Relaxed structures from a DFT study of these cases:
- P in place of one Ru atom in the top plane of the Ru(10-10) surface
- P in place of one Ru atom 0.7 Å below the Ru(10-10) surface
- P in place of one Ru atom 3.0 Å below the Ru(10-10) surface
- P in place of one Ru atom 4.6 Å below the Ru(10-10) surface

They can include metastable forms, forms that only their symmetry keeps from distorting, and reference structures, such as a clean host or a free molecule. Many lattices were held, and may come from another functional. Learned potentials proposed many of the starting structures, and made any amorphous part.

A slab (1 P and 59 Ru atoms), relaxed in rev-vdW-DF2 with the first 18 atoms held:
60
Lattice="8.127 0 0 0 8.5463 0 0 0 23.7" pbc="T T F"
Ru 1.355 1.068 5.5
Ru 4.064 1.068 5.5
Ru 6.772 1.068 5.5
Ru 1.355 5.341 5.5
Ru 4.064 5.341 5.5
Ru 6.772 5.341 5.5
Ru 0 3.205 6.282
Ru 2.709 3.205 6.282
Ru 5.418 3.205 6.282
Ru 0 7.478 6.282
Ru 2.709 7.478 6.282
Ru 5.418 7.478 6.282
Ru 0 1.068 7.846
Ru 2.709 1.068 7.846
Ru 5.418 1.068 7.846
Ru 0 5.341 7.846
Ru 2.709 5.341 7.846
Ru 5.418 5.341 7.846
Ru 1.355 3.205 8.602
Ru 4.063 3.205 8.597
Ru 6.773 3.205 8.597
Ru 1.354 7.478 8.601
Ru 4.063 7.478 8.592
Ru 6.773 7.478 8.592
Ru 1.355 1.066 10.185
Ru 4.064 1.071 10.18
Ru 6.772 1.07 10.18
Ru 1.355 5.344 10.185
Ru 4.064 5.339 10.18
Ru 6.772 5.339 10.18
Ru 0.004 7.478 10.948
Ru 2.705 7.478 10.948
Ru 0 3.205 10.958
Ru 2.709 3.205 10.958
Ru 5.419 3.205 10.953
Ru 5.418 7.478 10.959
Ru 2.715 1.067 12.546
Ru 5.418 1.087 12.543
Ru 8.121 1.067 12.546
Ru 2.715 5.343 12.546
Ru 5.419 5.323 12.543
Ru 8.122 5.343 12.546
Ru 1.355 3.205 13.301
Ru 4.057 3.205 13.329
Ru 6.781 3.205 13.33
Ru 1.355 7.478 13.329
Ru 4.063 7.478 13.252
Ru 6.774 7.478 13.252
Ru 4.086 1.034 14.876
Ru 6.751 1.034 14.876
Ru 1.355 1.078 14.869
Ru 1.355 5.332 14.869
Ru 4.086 5.375 14.876
Ru 6.751 5.376 14.876
P 5.419 7.478 15.303
Ru 0.008 3.205 15.536
Ru 2.702 3.205 15.536
Ru 5.418 3.205 15.53
Ru 0.089 7.478 15.585
Ru 2.621 7.478 15.585

A slab (1 P and 59 Ru atoms), relaxed in rev-vdW-DF2 with the first 18 atoms held:
60
Lattice="8.127 0 0 0 8.5463 0 0 0 23.7" pbc="T T F"
Ru 1.355 1.068 5.5
Ru 4.064 1.068 5.5
Ru 6.772 1.068 5.5
Ru 1.355 5.341 5.5
Ru 4.064 5.341 5.5
Ru 6.772 5.341 5.5
Ru 0 3.205 6.282
Ru 2.709 3.205 6.282
Ru 5.418 3.205 6.282
Ru 0 7.478 6.282
Ru 2.709 7.478 6.282
Ru 5.418 7.478 6.282
Ru 0 1.068 7.846
Ru 2.709 1.068 7.846
Ru 5.418 1.068 7.846
Ru 0 5.341 7.846
Ru 2.709 5.341 7.846
Ru 5.418 5.341 7.846
Ru 1.354 3.205 8.593
Ru 4.067 3.202 8.6
Ru 6.769 3.202 8.6
Ru 1.355 7.478 8.593
Ru 4.067 7.48 8.6
Ru 6.769 7.48 8.6
Ru 1.354 1.068 10.177
Ru 4.051 1.068 10.199
Ru 6.785 1.068 10.199
Ru 1.354 5.341 10.177
Ru 4.063 5.341 10.184
Ru 6.772 5.341 10.184
Ru 0.002 3.208 10.947
Ru 2.706 3.208 10.947
Ru 0.002 7.474 10.947
Ru 2.706 7.474 10.947
Ru 5.418 3.208 10.951
Ru 5.418 7.474 10.951
Ru 2.717 1.068 12.522
Ru 8.119 1.068 12.523
Ru 5.418 5.341 12.549
Ru 5.418 1.068 12.553
Ru 0.011 5.342 12.557
Ru 2.698 5.342 12.557
Ru 1.354 3.183 13.311
Ru 4.058 3.224 13.299
Ru 6.778 3.224 13.299
Ru 1.354 7.5 13.311
Ru 4.058 7.459 13.299
Ru 6.778 7.459 13.299
Ru 4.113 1.068 14.843
Ru 6.724 1.068 14.843
Ru 1.355 5.341 14.86
Ru 4.048 5.342 14.887
Ru 6.788 5.342 14.887
Ru 0.026 3.108 15.508
Ru 2.682 3.108 15.508
Ru 5.418 3.218 15.543
Ru 5.418 7.466 15.543
Ru 0.026 7.575 15.509
Ru 2.682 7.575 15.508
P 1.357 1.069 15.896

A slab (1 P and 59 Ru atoms), relaxed in rev-vdW-DF2 with the first 18 atoms held:
60
Lattice="8.127 0 0 0 8.5463 0 0 0 23.7" pbc="T T F"
Ru 1.355 1.068 5.5
Ru 4.064 1.068 5.5
Ru 6.772 1.068 5.5
Ru 1.355 5.341 5.5
Ru 4.064 5.341 5.5
Ru 6.772 5.341 5.5
Ru 0 3.205 6.282
Ru 2.709 3.205 6.282
Ru 5.418 3.205 6.282
Ru 0 7.478 6.282
Ru 2.709 7.478 6.282
Ru 5.418 7.478 6.282
Ru 0 1.068 7.846
Ru 2.709 1.068 7.846
Ru 5.418 1.068 7.846
Ru 0 5.341 7.846
Ru 2.709 5.341 7.846
Ru 5.418 5.341 7.846
Ru 1.356 3.201 8.592
Ru 4.063 3.21 8.593
Ru 6.77 3.201 8.592
Ru 1.356 7.482 8.592
Ru 4.063 7.474 8.592
Ru 6.77 7.482 8.592
Ru 1.373 1.069 10.184
Ru 4.063 1.069 10.176
Ru 6.753 1.069 10.184
Ru 1.353 5.342 10.179
Ru 4.063 5.343 10.178
Ru 6.773 5.343 10.179
Ru -0.001 3.211 10.952
Ru 2.71 3.217 10.952
Ru 5.416 3.217 10.952
Ru 0 7.476 10.953
Ru 2.71 7.469 10.953
Ru 5.416 7.47 10.952
P 0.001 1.075 12.395
Ru 2.739 1.071 12.531
Ru 5.387 1.071 12.531
Ru 2.701 5.345 12.534
Ru 5.424 5.345 12.534
Ru 8.126 5.344 12.535
Ru 1.336 3.196 13.297
Ru 4.062 3.212 13.306
Ru 6.789 3.196 13.297
Ru 1.336 7.494 13.297
Ru 4.062 7.479 13.306
Ru 6.789 7.493 13.297
Ru 1.37 5.346 14.839
Ru 6.755 5.346 14.839
Ru 1.331 1.072 14.863
Ru 4.062 1.072 14.852
Ru 6.795 1.072 14.862
Ru 4.062 5.346 14.858
Ru 2.699 3.195 15.543
Ru 5.425 3.195 15.542
Ru 8.126 3.249 15.537
Ru 8.126 7.441 15.538
Ru 2.7 7.496 15.543
Ru 5.425 7.497 15.543

A slab (1 P and 59 Ru atoms), relaxed in rev-vdW-DF2 with the first 18 atoms held:
60
Lattice="8.127 0 0 0 8.5463 0 0 0 23.7" pbc="T T F"
Ru 1.355 1.068 5.5
Ru 4.064 1.068 5.5
Ru 6.772 1.068 5.5
Ru 1.355 5.341 5.5
Ru 4.064 5.341 5.5
Ru 6.772 5.341 5.5
Ru 0 3.205 6.282
Ru 2.709 3.205 6.282
Ru 5.418 3.205 6.282
Ru 0 7.478 6.282
Ru 2.709 7.478 6.282
Ru 5.418 7.478 6.282
Ru 0 1.068 7.846
Ru 2.709 1.068 7.846
Ru 5.418 1.068 7.846
Ru 0 5.341 7.846
Ru 2.709 5.341 7.846
Ru 5.418 5.341 7.846
Ru 1.351 3.205 8.596
Ru 4.064 3.205 8.598
Ru 6.776 3.205 8.596
Ru 1.35 7.478 8.568
Ru 4.064 7.478 8.595
Ru 6.777 7.478 8.568
Ru 1.344 1.054 10.189
Ru 4.064 1.07 10.18
Ru 6.784 1.053 10.189
Ru 4.064 5.339 10.18
Ru 1.344 5.356 10.189
Ru 6.785 5.356 10.19
Ru 2.703 3.205 10.949
Ru 5.425 3.204 10.949
P 0.006 7.481 10.891
Ru 0 3.205 10.953
Ru 2.75 7.478 10.955
Ru 5.379 7.477 10.955
Ru 0.001 1.073 12.534
Ru 2.708 1.082 12.539
Ru 5.421 1.082 12.539
Ru 0.001 5.336 12.534
Ru 2.708 5.327 12.539
Ru 5.421 5.327 12.539
Ru 1.352 3.204 13.31
Ru 4.064 3.204 13.309
Ru 6.776 3.204 13.31
Ru 1.363 7.477 13.293
Ru 4.065 7.478 13.297
Ru 6.765 7.477 13.294
Ru 1.357 1.069 14.858
Ru 4.065 1.077 14.86
Ru 6.773 1.069 14.859
Ru 1.357 5.339 14.859
Ru 4.065 5.332 14.861
Ru 6.773 5.339 14.859
Ru 0.001 3.204 15.542
Ru 2.707 3.205 15.55
Ru 5.422 3.204 15.549
Ru 0.002 7.477 15.532
Ru 2.696 7.478 15.505
Ru 5.434 7.478 15.506
